Relaxed point defects in Pb3Bi2Se6 (R-3m)

Each is one defect in a periodic cell, named by the atoms that it adds and removes. Nearby atoms may have rearranged, and its site needn't be the most stable one. Unless it was free, the lattice is the bulk crystal's, which may come from another functional.

One Se vacancy (Bi14Pb21Se41), relaxed in HSE06+D3(BJ):
76
Lattice="-2.0936 10.8787 0 -6.2808 -18.1311 0 -2.0936 1.2087 19.9702" pbc="T T T"
Se -6.267 -15.713 1.788
Se -6.287 -8.462 1.78
Se -4.189 -4.838 1.787
Se -6.286 -1.207 1.792
Se -2.09 -1.199 1.792
Se -4.187 2.409 1.786
Se -2.101 6.041 1.787
Pb -6.28 -13.297 3.615
Pb -4.191 -9.673 3.612
Pb -6.272 -6.044 3.61
Pb -4.189 -2.416 3.612
Pb -2.092 1.212 3.61
Pb -4.191 4.833 3.615
Pb -2.098 8.457 3.609
Se -6.292 -10.886 5.397
Se -8.374 -7.255 5.389
Se -4.169 -7.259 5.413
Se -6.273 -3.632 5.397
Se -2.109 -3.641 5.41
Se -4.188 0.011 5.395
Se -2.099 3.642 5.412
Bi -6.289 -8.461 7.278
Bi -8.376 -4.843 7.278
Bi -4.19 -4.835 7.294
Bi -6.282 -1.209 7.273
Bi -2.09 -1.205 7.278
Bi -4.191 2.416 7.293
Bi -2.092 6.042 7.295
Se -6.279 -13.297 8.762
Se -8.376 -9.63 8.775
Se -6.319 -6.069 8.778
Se -4.19 -2.415 8.758
Se -6.283 1.204 8.761
Se -2.059 1.189 8.773
Se -4.188 4.834 8.773
Se -6.29 -10.854 11.227
Se -4.221 -7.242 11.224
Se -6.291 -3.648 11.227
Se -4.152 0.002 11.227
Se -2.081 3.595 11.225
Se -4.159 7.286 11.223
Bi -8.36 -12.111 12.666
Bi -6.429 -8.378 12.663
Bi -8.364 -5.005 12.665
Bi -4.165 -4.808 12.668
Bi -6.275 -1.209 12.674
Bi -4.212 2.424 12.666
Bi -4.037 9.765 12.672
Se -8.373 -9.636 14.535
Se -6.302 -6.064 14.523
Se -8.365 -2.465 14.524
Se -4.155 -2.388 14.526
Se -6.329 1.227 14.524
Se -2.061 1.203 14.533
Se -4.188 4.836 14.578
Pb -8.37 -14.494 16.34
Pb -6.275 -10.911 16.307
Pb -6.255 -3.612 16.326
Pb -4.212 0.017 16.306
Pb -6.273 3.621 16.336
Pb -4.189 7.256 16.334
Pb -8.373 -7.249 16.389
Se -8.37 -12.1 18.143
Se -6.273 -1.205 18.106
Se -4.206 2.422 18.145
Se -6.279 -8.475 18.155
Se -8.366 -4.821 18.161
Se -4.17 -4.823 18.15
Se -4.205 9.67 18.153
Pb -8.372 -16.917 19.949
Pb -6.274 -6.05 19.95
Pb -8.381 -9.672 19.954
Pb -8.369 -2.415 19.962
Pb -4.184 -2.415 19.967
Pb -6.283 1.209 19.964
Pb -4.184 4.833 19.957
